Relaxed structures: Pm-3m TiRu(110) on Pnma CaTiO3(001)

3 cells of TiRu(110) on 1 of CaTiO3(001), with [1-11] along [100]; the film is strained by +2.6% and +1.5% in the plane and −1.4% along its normal. The learned potential PET-MAD placed the film on the substrate, for up to three pairs of terminations. DFT then relaxed up to 6 Å on each side of the interface, with the rest of the substrate held and the rest of the film rigid, and the same atoms of each slab alone.

The interface (14 Ca, 42 O, 18 Ru and 32 Ti atoms), relaxed in r2SCAN+rVV10:
106
Lattice="5.4441 0 0 0 7.62 0 0 0 44.8" pbc="T T F"
O 1.772 0.066 7.298
O 1.772 3.748 7.299
O 5.259 5.718 7.773
Ca 2.885 5.718 7.998
Ca 2.925 1.909 8.209
O 5.277 1.907 8.236
Ti 0.283 3.86 8.226
Ti 0.284 7.574 8.224
O 3.809 4.017 9.306
O 3.809 7.417 9.306
O 1.05 4.062 9.854
O 1.051 7.368 9.851
O 2.573 1.905 10.484
Ti 2.793 0.005 10.859
Ca 0.244 1.906 10.934
Ti 2.794 3.811 10.861
Ca 5.234 5.717 10.877
O 2.837 5.715 11.275
O 4.298 0.312 12.008
O 4.297 3.498 12.009
O 1.579 0.304 12.445
O 1.579 3.506 12.445
O 0.099 5.715 13.159
Ca 2.947 1.905 13.524
Ti 0 0 13.567
Ti 0 3.81 13.567
Ca 2.497 5.715 13.611
O 5.345 1.905 13.975
O 3.865 4.114 14.689
O 3.865 7.316 14.689
O 1.143 4.114 15.127
O 1.143 7.316 15.127
O 2.623 1.905 15.84
Ti 2.722 0 16.249
Ti 2.722 3.81 16.249
Ca 5.219 5.715 16.205
Ca 0.225 1.905 16.293
O 2.821 5.715 16.657
O 4.302 0.304 17.371
O 4.302 3.506 17.371
O 1.579 0.304 17.808
O 1.579 3.506 17.808
O 0.099 5.715 18.522
Ti 0 0 18.93
Ca 2.947 1.905 18.886
Ti 0 3.81 18.93
Ca 2.497 5.715 18.974
O 5.345 1.905 19.338
O 3.832 7.347 20.022
O 3.872 4.082 20.099
O 1.123 4.107 20.541
O 1.113 7.324 20.503
O 2.569 1.928 21.26
Ti 2.7 0.015 21.54
Ca 5.202 5.714 21.523
Ca 0.183 1.979 21.635
Ti 2.713 3.831 21.626
O 2.857 5.731 21.939
O 4.285 0.363 22.685
O 4.227 3.476 22.894
O 1.587 0.231 23.19
O 1.57 3.63 23.323
O 0.063 5.735 23.857
Ca 2.914 1.855 24.104
Ca 2.525 5.831 24.144
Ti 5.407 7.563 24.172
Ti 0.007 3.828 24.388
O 0.061 1.847 24.747
O 3.738 7.559 25.305
O 3.782 4.624 25.622
Ti 0.513 1.532 26.667
Ti 4.18 6.425 26.789
Ti 2.375 3.95 26.902
Ru 3.066 1.362 27.019
Ru 5.158 3.908 27.025
Ru 1.27 6.524 27.005
Ti 2.286 0.12 28.964
Ru 5.006 0.129 29.022
Ti 4.134 2.614 28.99
Ru 1.41 2.675 29.042
Ti 0.503 5.221 29.006
Ru 3.224 5.182 29.017
Ti 0.502 1.393 31.121
Ti 2.31 3.924 31.131
Ti 4.124 6.483 31.131
Ru 3.215 1.387 31.156
Ru 5.031 3.93 31.155
Ru 1.405 6.473 31.156
Ru 5.035 0.12 33.24
Ru 1.406 2.66 33.24
Ru 3.22 5.2 33.24
Ti 2.31 0.121 33.265
Ti 4.125 2.661 33.265
Ti 0.495 5.201 33.265
Ru 3.221 1.391 35.383
Ru 5.036 3.931 35.383
Ru 1.406 6.471 35.383
Ti 0.498 1.395 35.452
Ti 2.312 3.935 35.452
Ti 4.127 6.475 35.452
Ru 5.041 0.119 37.371
Ru 1.412 2.659 37.371
Ru 3.227 5.199 37.371
Ti 2.314 0.128 37.524
Ti 4.128 2.668 37.524
Ti 0.499 5.208 37.524

The strained slab of Pm-3m TiRu(110) alone (18 Ru and 18 Ti atoms), relaxed in r2SCAN+rVV10:
36
Lattice="5.4441 0 0 0 7.62 0 0 0 24" pbc="T T F"
Ti 0.467 1.423 6.7
Ti 2.283 3.963 6.702
Ti 4.096 6.504 6.701
Ru 3.203 1.406 6.839
Ru 5.017 3.945 6.839
Ru 1.388 6.486 6.839
Ti 2.284 0.146 8.782
Ru 5.01 0.144 8.828
Ru 1.381 2.684 8.828
Ti 4.1 2.686 8.783
Ti 0.47 5.226 8.782
Ru 3.195 5.224 8.828
Ti 0.471 1.415 10.939
Ti 2.285 3.955 10.939
Ti 4.101 6.495 10.939
Ru 3.195 1.413 10.951
Ru 5.01 3.954 10.951
Ru 1.38 6.493 10.951
Ru 5.011 0.145 13.039
Ru 1.381 2.685 13.039
Ru 3.196 5.225 13.039
Ti 2.286 0.146 13.063
Ti 4.101 2.686 13.063
Ti 0.471 5.226 13.063
Ru 3.197 1.416 15.182
Ru 5.012 3.956 15.182
Ru 1.382 6.496 15.182
Ti 0.474 1.42 15.25
Ti 2.288 3.96 15.25
Ti 4.103 6.5 15.25
Ru 5.017 0.144 17.169
Ru 1.388 2.684 17.169
Ru 3.202 5.224 17.169
Ti 2.29 0.153 17.322
Ti 4.104 2.693 17.322
Ti 0.475 5.233 17.322
